Relaxed structures from a DFT study of these cases:
- Ge in place of one Mo atom in the top plane of the stepped Mo(321) surface
- Ge in place of one Mo atom 0.7 Å below the stepped Mo(321) surface
- Ge in place of one Mo atom 2.3 Å below the stepped Mo(321) surface
- Ge in place of one Mo atom 4.0 Å below the stepped Mo(321) surface

They can include metastable forms, forms that only their symmetry keeps from distorting, and reference structures, such as a clean host or a free molecule. Many lattices were held, and may come from another functional. Learned potentials proposed many of the starting structures, and made any amorphous part.

A slab (1 Ge and 38 Mo atoms), relaxed in rev-vdW-DF2 with the first 12 atoms held:
39
Lattice="8.1806 0 0 -3.6358 6.802 0 0 0 23.6" pbc="T T F"
Mo 0.909 1.943 5.5
Mo 3.636 1.943 5.5
Mo 6.363 1.943 5.5
Mo 0 4.373 6.341
Mo 2.727 4.373 6.341
Mo 5.454 4.373 6.341
Mo 0 0 7.183
Mo 2.727 0 7.183
Mo 5.454 0 7.183
Mo -0.909 2.429 8.025
Mo 1.818 2.429 8.025
Mo 4.545 2.429 8.025
Mo -1.851 4.845 8.809
Mo 0.874 4.847 8.81
Mo 3.607 4.841 8.807
Mo 0.878 0.465 9.679
Mo 3.608 0.469 9.687
Mo 6.331 0.464 9.687
Mo -0.014 2.904 10.506
Mo 2.709 2.911 10.53
Mo 5.442 2.909 10.522
Mo -0.904 5.346 11.38
Mo 1.822 5.348 11.377
Mo 4.55 5.343 11.384
Mo 7.292 0.947 12.237
Mo 1.821 0.958 12.231
Mo 4.552 0.966 12.226
Mo 3.621 3.399 13.041
Mo 6.339 3.373 12.988
Mo 0.871 3.4 13.066
Mo -2.731 5.767 13.948
Mo 2.698 5.821 13.918
Mo 0.006 5.854 13.921
Mo -0.031 1.422 14.616
Mo 2.657 1.451 14.622
Mo 5.407 1.482 14.644
Mo 1.732 3.827 15.341
Mo 4.472 3.833 15.347
Ge -0.999 3.876 15.515

A slab (1 Ge and 38 Mo atoms), relaxed in rev-vdW-DF2 with the first 12 atoms held:
39
Lattice="8.1806 0 0 -3.6358 6.802 0 0 0 23.6" pbc="T T F"
Mo 0.909 1.943 5.5
Mo 3.636 1.943 5.5
Mo 6.363 1.943 5.5
Mo 0 4.373 6.341
Mo 2.727 4.373 6.341
Mo 5.454 4.373 6.341
Mo 0 0 7.183
Mo 2.727 0 7.183
Mo 5.454 0 7.183
Mo -0.909 2.429 8.025
Mo 1.818 2.429 8.025
Mo 4.545 2.429 8.025
Mo -1.85 4.849 8.805
Mo 0.878 4.851 8.814
Mo 3.599 4.851 8.814
Mo 0.886 0.462 9.672
Mo 3.608 0.466 9.694
Mo 6.342 0.476 9.682
Mo -0.016 2.919 10.512
Mo 2.71 2.915 10.512
Mo 5.435 2.915 10.514
Mo -0.905 5.346 11.385
Mo 1.825 5.337 11.397
Mo 4.556 5.336 11.378
Mo 7.276 0.949 12.184
Mo 1.807 0.981 12.234
Mo 4.549 0.969 12.22
Mo -1.798 3.367 13.029
Mo 0.912 3.395 13.049
Mo 3.641 3.407 13.044
Mo -2.729 5.817 13.93
Mo -0.037 5.823 13.939
Mo 2.709 5.855 13.945
Mo 2.68 1.418 14.62
Mo 5.38 1.471 14.612
Ge -0.073 1.305 14.882
Mo -0.99 3.82 15.346
Mo 1.753 3.756 15.355
Mo 4.463 3.855 15.367

A slab (1 Ge and 38 Mo atoms), relaxed in rev-vdW-DF2 with the first 12 atoms held:
39
Lattice="8.1806 0 0 -3.6358 6.802 0 0 0 23.6" pbc="T T F"
Mo 0.909 1.943 5.5
Mo 3.636 1.943 5.5
Mo 6.363 1.943 5.5
Mo 0 4.373 6.341
Mo 2.727 4.373 6.341
Mo 5.454 4.373 6.341
Mo 0 0 7.183
Mo 2.727 0 7.183
Mo 5.454 0 7.183
Mo -0.909 2.429 8.025
Mo 1.818 2.429 8.025
Mo 4.545 2.429 8.025
Mo -1.852 4.846 8.812
Mo 0.876 4.848 8.801
Mo 3.602 4.846 8.807
Mo 0.881 0.465 9.671
Mo 3.606 0.459 9.673
Mo 6.339 0.459 9.681
Mo -0.011 2.909 10.536
Mo 2.717 2.906 10.506
Mo 5.43 2.898 10.5
Mo 1.829 5.342 11.373
Mo 4.559 5.337 11.393
Mo -0.885 5.374 11.356
Mo 7.289 0.946 12.195
Mo 1.84 0.951 12.225
Mo 4.564 0.971 12.224
Ge -1.799 3.412 13.012
Mo 0.944 3.396 13.031
Mo 3.618 3.392 13.03
Mo -2.757 5.83 13.925
Mo -0.023 5.772 13.948
Mo 2.7 5.819 13.938
Mo 2.626 1.419 14.649
Mo 5.347 1.404 14.608
Mo -0.098 1.49 14.578
Mo 4.535 3.819 15.299
Mo 1.798 3.815 15.421
Mo -0.814 3.896 15.426

A slab (1 Ge and 38 Mo atoms), relaxed in rev-vdW-DF2 with the first 12 atoms held:
39
Lattice="8.1806 0 0 -3.6358 6.802 0 0 0 23.6" pbc="T T F"
Mo 0.909 1.943 5.5
Mo 3.636 1.943 5.5
Mo 6.363 1.943 5.5
Mo 0 4.373 6.341
Mo 2.727 4.373 6.341
Mo 5.454 4.373 6.341
Mo 0 0 7.183
Mo 2.727 0 7.183
Mo 5.454 0 7.183
Mo -0.909 2.429 8.025
Mo 1.818 2.429 8.025
Mo 4.545 2.429 8.025
Mo 0.866 4.846 8.803
Mo 3.591 4.834 8.789
Mo -1.859 4.855 8.822
Mo 0.897 0.493 9.673
Mo 3.609 0.474 9.67
Mo 6.341 0.453 9.693
Mo -0.02 2.9 10.515
Mo 2.717 2.929 10.527
Mo 5.443 2.892 10.508
Ge 4.536 5.335 11.337
Mo -0.887 5.34 11.38
Mo 1.774 5.339 11.366
Mo 1.814 0.947 12.214
Mo 4.545 0.962 12.224
Mo 7.267 0.973 12.23
Mo 6.356 3.386 13.044
Mo 0.898 3.392 13.054
Mo 3.617 3.368 13.051
Mo -2.757 5.824 13.9
Mo -0.045 5.814 13.934
Mo 2.685 5.81 13.878
Mo -0.083 1.434 14.623
Mo 2.652 1.436 14.637
Mo 5.354 1.42 14.645
Mo -0.985 3.849 15.37
Mo 4.508 3.845 15.366
Mo 1.774 3.859 15.362
